Relaxed point defects in SeTeMg2 (I-42d)

Each is one defect in a periodic cell, named by the atoms that it adds and removes. Nearby atoms may have rearranged, and its site needn't be the most stable one. Unless it was free, the lattice is the bulk crystal's, which may come from another functional.

One interstitial Mg atom (Mg65Se32Te32, charge +2), relaxed in r2SCAN+rVV10:
129
Lattice="0 -12.3799 -12.313 -12.3799 0 -12.313 12.3799 0 -12.313" pbc="T T T"
Mg -1.541 -10.641 -32.324
Te -6.191 -12.37 -30.765
Se -3.096 -9.295 -30.788
Se 3.085 -9.284 -30.777
Mg -1.717 -7.744 -29.282
Mg -4.466 -10.83 -29.239
Mg 1.707 -10.83 -29.242
Se -9.271 -12.37 -27.703
Se -3.098 -12.364 -27.687
Se 3.085 -12.372 -27.703
Te -0.021 -9.271 -27.695
Te 6.183 -9.278 -27.693
Mg -1.54 -4.809 -26.368
Mg -7.724 -10.999 -26.166
Mg -1.543 -11.015 -26.154
Mg 4.61 -10.978 -26.163
Mg -4.665 -7.572 -26.188
Mg 1.584 -7.6 -26.205
Se -6.182 -12.367 -24.622
Se 6.17 -12.361 -24.618
Te -3.124 -9.288 -24.643
Te 3.074 -9.262 -24.591
Te 9.29 -9.282 -24.615
Se -0.045 -6.131 -24.547
Mg 1.389 -10.874 -23.078
Mg -10.987 -10.784 -23.091
Mg -4.816 -10.843 -23.074
Mg 7.564 -10.815 -23.092
Mg -1.387 -7.924 -23.055
Mg -7.591 -7.739 -23.082
Mg 4.857 -7.749 -23.09
Mg -4.948 -4.635 -23.084
Mg -1.527 -4.635 -23.082
Mg 1.665 -4.643 -23.08
Mg -1.383 -1.349 -23.105
Se -0.041 -3.145 -21.616
Te 3.077 -0.013 -21.573
Te -3.091 -12.375 -21.546
Te 9.254 -12.367 -21.519
Se -6.207 -9.292 -21.549
Se 0.026 -9.328 -21.51
Se 6.198 -9.294 -21.541
Te -3.105 -6.186 -21.497
Te 3.16 -6.235 -21.489
Te 9.285 -6.189 -21.538
Mg -7.767 -10.674 -20.005
Mg -1.548 -10.699 -19.982
Mg 4.653 -10.66 -19.999
Mg -10.833 -7.897 -20.005
Mg 1.565 -7.939 -19.985
Mg 7.744 -7.908 -20.011
Mg -7.757 -4.465 -20.003
Mg 4.687 -4.463 -19.982
Mg -4.665 -1.705 -19.977
Mg 1.59 -1.676 -19.96
Mg -4.75 -8.009 -19.901
Mg -1.538 -4.464 -19.793
Te -6.196 -12.376 -18.475
Se -3.082 -9.284 -18.461
Se 3.108 -9.291 -18.457
Te -6.19 -6.166 -18.456
Te 6.198 -6.204 -18.457
Se 3.095 -3.106 -18.47
Te -0.024 -0.01 -18.471
Te 0.033 -6.22 -18.436
Se -3.123 -3.065 -18.422
Mg -10.65 -4.642 -16.952
Mg 7.903 -4.633 -16.967
Mg -4.487 -10.827 -16.928
Mg 1.731 -10.831 -16.924
Mg -7.917 -7.74 -16.927
Mg -1.721 -7.742 -16.898
Mg 4.473 -7.737 -16.923
Mg -4.477 -4.643 -16.883
Mg 1.731 -4.636 -16.9
Mg -7.907 -1.542 -16.927
Mg -1.719 -1.533 -16.881
Mg 4.464 -1.535 -16.929
Se -3.083 -12.37 -15.394
Te 0.018 -9.277 -15.396
Te 6.191 -9.287 -15.4
Se -9.288 -6.174 -15.383
Se -3.09 -6.192 -15.378
Se 3.103 -6.189 -15.386
Se 9.259 -6.21 -15.428
Te -6.185 -3.076 -15.389
Te 0 -3.099 -15.383
Te 6.191 -3.105 -15.396
Mg 7.629 -1.262 -13.952
Mg -1.549 -10.958 -13.87
Mg -7.694 -4.821 -13.87
Mg -10.815 -1.345 -13.865
Mg -4.635 -7.569 -13.842
Mg 1.547 -7.554 -13.847
Mg -1.547 -4.811 -13.835
Mg 4.623 -4.806 -13.849
Mg -4.636 -1.373 -13.838
Mg 1.548 -1.382 -13.849
Te -9.223 -3.051 -12.361
Te 9.275 -3.082 -12.353
Se 0.026 -12.33 -12.344
Te 3.108 -9.277 -12.328
Se -6.181 -6.188 -12.309
Se 0.003 -6.188 -12.307
Se 6.182 -6.201 -12.321
Te -3.095 -3.091 -12.307
Te 3.097 -3.092 -12.304
Se 0.002 -0.003 -12.311
Mg -1.375 -7.724 -10.767
Mg -4.801 -4.641 -10.769
Mg 1.371 -4.64 -10.769
Mg -1.376 -1.552 -10.771
Mg -7.525 -1.533 -10.764
Mg 4.788 -1.533 -10.77
Se 0.004 -9.276 -9.231
Te 3.097 -6.183 -9.228
Se -6.183 -3.094 -9.23
Se 0.002 -3.089 -9.232
Se 6.18 -3.072 -9.219
Te 3.103 0.001 -9.211
Mg -1.548 -4.464 -7.704
Mg -4.638 -1.712 -7.7
Mg 1.543 -1.723 -7.693
Te 0 -6.177 -6.156
Se -3.093 -3.085 -6.161
Se 3.101 -3.086 -6.151
Te 0.016 -0.001 -6.14
Mg -1.724 -1.536 -4.641
Te 0.031 -3.057 -3.103
